Relaxed structures from a DFT study of the (10-16)[1-210] symmetric tilt grain boundary in hcp Re

They can include metastable forms and reference structures, such as a clean host or a free molecule. Learned potentials proposed many of the starting structures, and made any amorphous part.

One form of the boundary (Re72), relaxed in r2SCAN:
72
Lattice="2.7583 0 0 0 15.0108 0 0 0 25.8685" pbc="T T T"
Re 0.623 1.684 0.159
Re 0.608 9.904 0.38
Re 1.976 3.918 0.699
Re 1.994 12.135 1.195
Re 0.599 6.191 1.469
Re 0.621 14.446 1.886
Re 1.975 8.468 2.166
Re 2.002 1.693 2.498
Re 0.599 10.722 3.013
Re 0.616 3.993 3.107
Re 2.001 13.014 3.75
Re 1.978 6.284 3.807
Re 0.636 0.285 4.503
Re 0.624 8.517 4.599
Re 2.02 2.577 5.018
Re 1.962 10.844 5.419
Re 0.577 4.915 5.614
Re 0.598 13.122 6.121
Re 1.998 7.084 6.506
Re 2.049 0.509 6.99
Re 0.419 9.307 7.109
Re 0.7 2.879 7.253
Re 2.014 11.579 8.151
Re 0.714 5.644 8.256
Re 0.733 13.807 8.588
Re 2.084 3.651 9.379
Re 0.718 1.327 9.479
Re 0.971 9.677 9.585
Re 2.165 7.342 9.809
Re 2.109 14.33 10.739
Re 0.737 11.976 10.886
Re 0.754 5.285 10.993
Re 2.13 2.86 11.758
Re 2.177 9.692 11.827
Re 0.747 0.691 12.477
Re 0.798 7.423 12.471
Re 2.135 13.327 13.093
Re 2.15 5.107 13.314
Re 0.783 11.093 13.633
Re 0.764 2.876 14.129
Re 2.16 8.82 14.404
Re 2.137 0.565 14.82
Re 0.783 6.543 15.1
Re 0.757 13.318 15.433
Re 2.159 4.289 15.948
Re 2.142 11.018 16.041
Re 0.757 1.997 16.684
Re 0.78 8.727 16.741
Re 2.122 14.726 17.437
Re 2.134 6.493 17.533
Re 0.738 12.434 17.953
Re 0.796 4.167 18.353
Re 2.181 10.096 18.548
Re 2.161 1.889 19.055
Re 0.76 7.927 19.44
Re 0.709 14.501 19.925
Re 2.339 5.704 20.044
Re 2.058 12.132 20.187
Re 0.744 3.432 21.085
Re 2.044 9.367 21.19
Re 2.025 1.204 21.522
Re 0.674 11.36 22.313
Re 2.041 13.684 22.414
Re 1.787 5.334 22.52
Re 0.594 7.669 22.744
Re 0.65 0.681 23.674
Re 2.021 3.035 23.821
Re 2.005 9.726 23.927
Re 0.628 12.151 24.692
Re 0.581 5.319 24.762
Re 1.96 7.588 25.405
Re 2.011 14.32 25.411

One form of the boundary (Re68), relaxed in r2SCAN:
68
Lattice="2.7583 0 0 0 15.0108 0 0 0 24.3922" pbc="T T T"
Re 0 6.346 0.05
Re 0 13.168 0.066
Re 1.379 8.633 0.73
Re 1.379 0.318 0.769
Re 0 2.666 1.458
Re 0 10.916 1.634
Re 1.379 4.915 1.849
Re 0 7.255 2.521
Re 1.379 13.146 2.523
Re 0 0.456 3.115
Re 1.379 9.441 3.433
Re 1.379 2.85 3.891
Re 0 5.236 4.135
Re 0 11.576 4.26
Re 0 7.885 5.114
Re 1.379 13.912 5.187
Re 0 1.208 5.565
Re 0 3.701 6.267
Re 1.379 5.971 6.363
Re 1.379 9.789 6.419
Re 0 12.13 6.783
Re 1.379 1.94 7.746
Re 0 14.63 7.708
Re 0 7.722 7.847
Re 1.379 4.798 8.66
Re 0 10.411 8.791
Re 1.379 12.7 9.043
Re 0 2.686 9.853
Re 1.379 8.542 10.022
Re 1.379 0.356 10.07
Re 0 6.295 10.453
Re 1.379 10.939 11.293
Re 0 13.299 11.252
Re 1.379 4.194 11.482
Re 0 8.665 12.246
Re 0 1.843 12.262
Re 1.379 6.378 12.926
Re 1.379 14.693 12.965
Re 0 12.345 13.654
Re 0 4.095 13.83
Re 1.379 10.096 14.045
Re 1.379 1.865 14.719
Re 0 7.756 14.717
Re 0 14.555 15.311
Re 1.379 5.57 15.629
Re 1.379 12.161 16.087
Re 0 9.775 16.331
Re 0 3.434 16.456
Re 0 7.126 17.31
Re 1.379 1.099 17.383
Re 0 13.803 17.761
Re 0 11.31 18.463
Re 1.379 5.222 18.615
Re 1.379 9.04 18.559
Re 0 2.881 18.979
Re 0 0.381 19.905
Re 1.379 13.071 19.943
Re 0 7.289 20.043
Re 1.379 10.213 20.857
Re 0 4.6 20.987
Re 1.379 2.311 21.239
Re 0 12.324 22.049
Re 1.379 6.469 22.218
Re 1.379 14.655 22.266
Re 0 8.716 22.649
Re 0 1.711 23.448
Re 1.379 4.072 23.489
Re 1.379 10.817 23.678

One form of the boundary (Re68), relaxed in r2SCAN:
68
Lattice="2.7583 0 0 0 15.0108 0 0 0 24.4622" pbc="T T T"
Re 1.491 8.738 0.071
Re 0.065 2.831 0.626
Re 0.082 11.037 0.907
Re 1.485 5.076 1.211
Re 1.452 13.281 1.728
Re 0.105 7.36 1.967
Re 0.069 0.568 2.296
Re 1.478 9.605 2.765
Re 1.442 2.854 2.977
Re 0.071 11.87 3.518
Re 0.102 5.161 3.594
Re 1.429 14.148 4.335
Re 1.46 7.404 4.372
Re 0.052 1.43 4.814
Re 0.111 9.702 5.195
Re 1.515 3.79 5.451
Re 1.467 11.991 5.895
Re 0.084 5.971 6.278
Re 0.013 14.389 6.809
Re 1.642 8.183 6.898
Re 1.357 1.749 7.061
Re 0.048 10.435 7.933
Re 1.335 4.529 8.07
Re 1.332 12.658 8.367
Re 2.722 2.524 9.188
Re 1.349 0.19 9.277
Re 1.057 8.531 9.374
Re 2.646 6.201 9.662
Re 2.721 13.168 10.509
Re 1.338 10.814 10.666
Re 1.304 4.136 10.808
Re 2.701 1.739 11.585
Re 2.649 8.529 11.647
Re 1.322 14.557 12.228
Re 1.267 6.273 12.302
Re 2.693 12.18 12.857
Re 2.676 3.974 13.138
Re 1.273 9.934 13.442
Re 1.307 1.73 13.959
Re 2.653 7.651 14.198
Re 2.69 14.442 14.527
Re 1.28 5.406 14.996
Re 1.316 12.157 15.208
Re 2.688 3.141 15.749
Re 2.656 9.85 15.825
Re 1.329 0.863 16.566
Re 1.298 7.606 16.603
Re 2.706 13.581 17.045
Re 2.648 5.309 17.426
Re 1.243 11.221 17.682
Re 1.291 3.019 18.126
Re 2.674 9.04 18.509
Re 2.745 0.622 19.04
Re 1.116 6.828 19.129
Re 1.402 13.262 19.292
Re 2.711 4.576 20.164
Re 1.423 10.482 20.301
Re 1.426 2.352 20.598
Re 0.036 12.487 21.419
Re 1.41 14.821 21.508
Re 1.701 6.479 21.605
Re 0.113 8.81 21.893
Re 0.037 1.843 22.74
Re 1.421 4.197 22.897
Re 1.454 10.875 23.039
Re 0.058 13.272 23.816
Re 0.109 6.481 23.878
Re 1.437 0.454 24.459

One form of the boundary (Re78), relaxed in r2SCAN:
78
Lattice="2.7583 0 0 0 15.0108 0 0 0 27.8475" pbc="T T T"
Re 0 14.805 0.107
Re 0 8.086 0.435
Re 1.379 2.095 0.521
Re 1.379 10.335 1.113
Re 0 4.436 1.479
Re 0 12.654 1.837
Re 1.379 6.669 2.215
Re 1.379 14.965 2.378
Re 0 2.253 3.012
Re 0 8.93 3.016
Re 1.379 11.233 3.673
Re 1.379 4.485 3.888
Re 0 13.518 4.355
Re 0 6.747 4.587
Re 1.379 0.83 4.926
Re 1.379 9.038 5.395
Re 0 3.072 5.696
Re 0 11.258 6.01
Re 1.379 5.381 6.562
Re 1.379 13.61 6.659
Re 0 7.647 7.151
Re 0 0.801 7.261
Re 1.379 3.234 8.032
Re 1.379 9.862 8.312
Re 0 12.201 8.387
Re 1.379 7.431 9.337
Re 0 5.175 9.35
Re 1.379 14.235 9.527
Re 0 1.564 9.623
Re 1.379 11.538 10.568
Re 1.379 3.488 10.861
Re 0 9.194 10.856
Re 1.379 0.78 11.745
Re 1.379 6.888 11.848
Re 0 13.558 11.866
Re 0 4.776 12.677
Re 0 11.173 12.839
Re 1.379 9.004 13.355
Re 1.379 2.588 13.481
Re 0 0.206 14.031
Re 0 6.925 14.359
Re 1.379 12.916 14.444
Re 1.379 4.676 15.036
Re 0 10.575 15.403
Re 0 2.356 15.76
Re 1.379 8.342 16.138
Re 1.379 0.046 16.301
Re 0 6.081 16.94
Re 0 12.758 16.936
Re 1.379 3.777 17.597
Re 1.379 10.526 17.812
Re 0 1.493 18.279
Re 0 8.264 18.51
Re 1.379 14.181 18.85
Re 1.379 5.972 19.318
Re 0 11.939 19.62
Re 0 3.752 19.934
Re 1.379 9.63 20.486
Re 1.379 1.401 20.582
Re 0 7.364 21.075
Re 0 14.21 21.185
Re 1.379 11.777 21.956
Re 1.379 5.148 22.236
Re 0 2.809 22.311
Re 1.379 7.58 23.261
Re 0 9.836 23.274
Re 1.379 0.776 23.45
Re 0 13.447 23.547
Re 1.379 3.473 24.491
Re 0 5.817 24.78
Re 1.379 11.523 24.785
Re 1.379 14.231 25.669
Re 0 1.453 25.789
Re 1.379 8.123 25.772
Re 0 10.235 26.601
Re 0 3.838 26.763
Re 1.379 6.006 27.279
Re 1.379 12.423 27.405

The cleaved cell (Re68), relaxed in r2SCAN:
68
Lattice="2.7583 0 0 0 15.0108 0 0 0 37.3922" pbc="T T F"
Re 0.064 5.163 6.767
Re 0.064 11.909 7.047
Re 1.443 2.891 7.449
Re 1.443 9.658 7.597
Re 0.064 7.375 8.113
Re 0.064 0.631 8.156
Re 1.443 13.351 8.704
Re 1.443 5.027 8.949
Re 0.064 11.042 9.395
Re 0.064 2.773 9.667
Re 1.443 8.734 10.05
Re 1.443 0.51 10.41
Re 0.064 6.487 10.79
Re 0.064 13.251 11.147
Re 1.443 4.184 11.603
Re 1.443 10.987 11.81
Re 0.064 1.928 12.391
Re 0.064 8.678 12.415
Re 1.443 14.667 13.04
Re 1.443 6.375 13.092
Re 0.064 12.394 13.761
Re 0.064 4.12 13.932
Re 1.443 10.106 14.273
Re 1.443 1.83 14.772
Re 0.064 7.723 14.916
Re 0.064 14.569 15.433
Re 1.443 5.568 15.836
Re 1.443 12.123 16.198
Re 0.064 9.705 16.532
Re 0.064 3.41 16.591
Re 1.443 1.083 17.494
Re 0.064 7.089 17.537
Re 0.064 13.77 17.858
Re 0.064 11.288 18.617
Re 1.443 5.213 18.838
Re 1.443 9.018 18.766
Re 0.064 2.872 19.086
Re 0.064 0.349 19.99
Re 1.443 13.055 20.059
Re 0.064 7.275 20.307
Re 1.443 9.991 21.106
Re 0.064 4.56 21.17
Re 1.443 2.286 21.32
Re 0.064 12.192 22.122
Re 1.443 14.582 22.369
Re 1.443 6.371 22.48
Re 0.064 8.592 22.927
Re 0.064 1.68 23.479
Re 1.443 4.03 23.778
Re 1.443 10.74 23.87
Re 0.064 13.102 24.463
Re 0.064 6.304 24.723
Re 1.443 0.294 25.172
Re 1.443 8.597 25.425
Re 0.064 2.654 25.828
Re 0.064 10.853 26.197
Re 1.443 4.875 26.515
Re 1.443 13.106 26.928
Re 0.064 7.142 27.276
Re 0.064 0.408 27.579
Re 1.443 9.483 28.092
Re 1.443 2.694 28.263
Re 0.064 11.766 28.692
Re 0.064 4.995 28.993
Re 1.443 7.3 29.442
Re 1.443 14.057 29.374
Re 0.064 1.302 30.032
Re 1.443 3.545 30.625

The cleaved cell (Re68), relaxed in r2SCAN:
68
Lattice="2.7583 0 0 0 15.0108 0 0 0 37.3922" pbc="T T F"
Re 1.405 7.367 6.722
Re 0.025 5.102 7.402
Re 0.025 11.786 7.795
Re 1.404 2.839 8.102
Re 1.404 9.528 8.128
Re 0.025 0.581 8.851
Re 0.025 7.243 8.925
Re 1.404 13.331 9.444
Re 1.405 4.973 9.616
Re 0.025 10.982 10.099
Re 0.025 2.717 10.353
Re 1.404 8.735 10.772
Re 1.404 0.465 11.104
Re 0.025 6.425 11.547
Re 0.025 13.187 11.826
Re 1.405 4.129 12.304
Re 1.404 10.928 12.503
Re 0.025 1.875 13.09
Re 0.025 8.608 13.105
Re 1.403 14.612 13.748
Re 1.404 6.318 13.823
Re 0.024 12.339 14.46
Re 0.024 4.065 14.635
Re 1.403 10.043 14.999
Re 1.405 1.775 15.465
Re 0.026 7.673 15.638
Re 0.026 14.518 16.126
Re 1.404 5.519 16.554
Re 1.403 12.084 16.893
Re 0.023 9.668 17.242
Re 0.034 3.356 17.301
Re 1.404 1.037 18.197
Re 0.023 7.047 18.249
Re 0.02 13.726 18.559
Re 0.022 11.251 19.323
Re 1.403 5.166 19.545
Re 1.403 8.976 19.474
Re 0.013 2.822 19.798
Re 0.021 0.303 20.693
Re 1.401 13.015 20.76
Re 0.021 7.234 21.019
Re 1.4 9.923 21.821
Re 0.02 4.499 21.876
Re 1.4 2.221 22.044
Re 0.022 12.145 22.811
Re 1.401 14.544 23.082
Re 1.401 6.299 23.176
Re 0.022 8.526 23.655
Re 0.022 1.625 24.218
Re 1.401 3.965 24.435
Re 1.402 10.691 24.556
Re 0.022 13.051 25.158
Re 0.022 6.255 25.408
Re 1.401 0.227 25.88
Re 1.401 8.552 26.102
Re 0.022 2.573 26.621
Re 0.022 10.798 26.879
Re 1.401 4.815 27.232
Re 1.402 13.049 27.63
Re 0.022 7.087 27.983
Re 0.022 0.376 28.291
Re 1.402 9.424 28.793
Re 1.401 2.657 29.066
Re 0.022 11.699 29.388
Re 0.022 4.961 29.465
Re 1.401 13.956 30.071
Re 1.401 7.252 30.158
Re 0.022 1.167 30.671
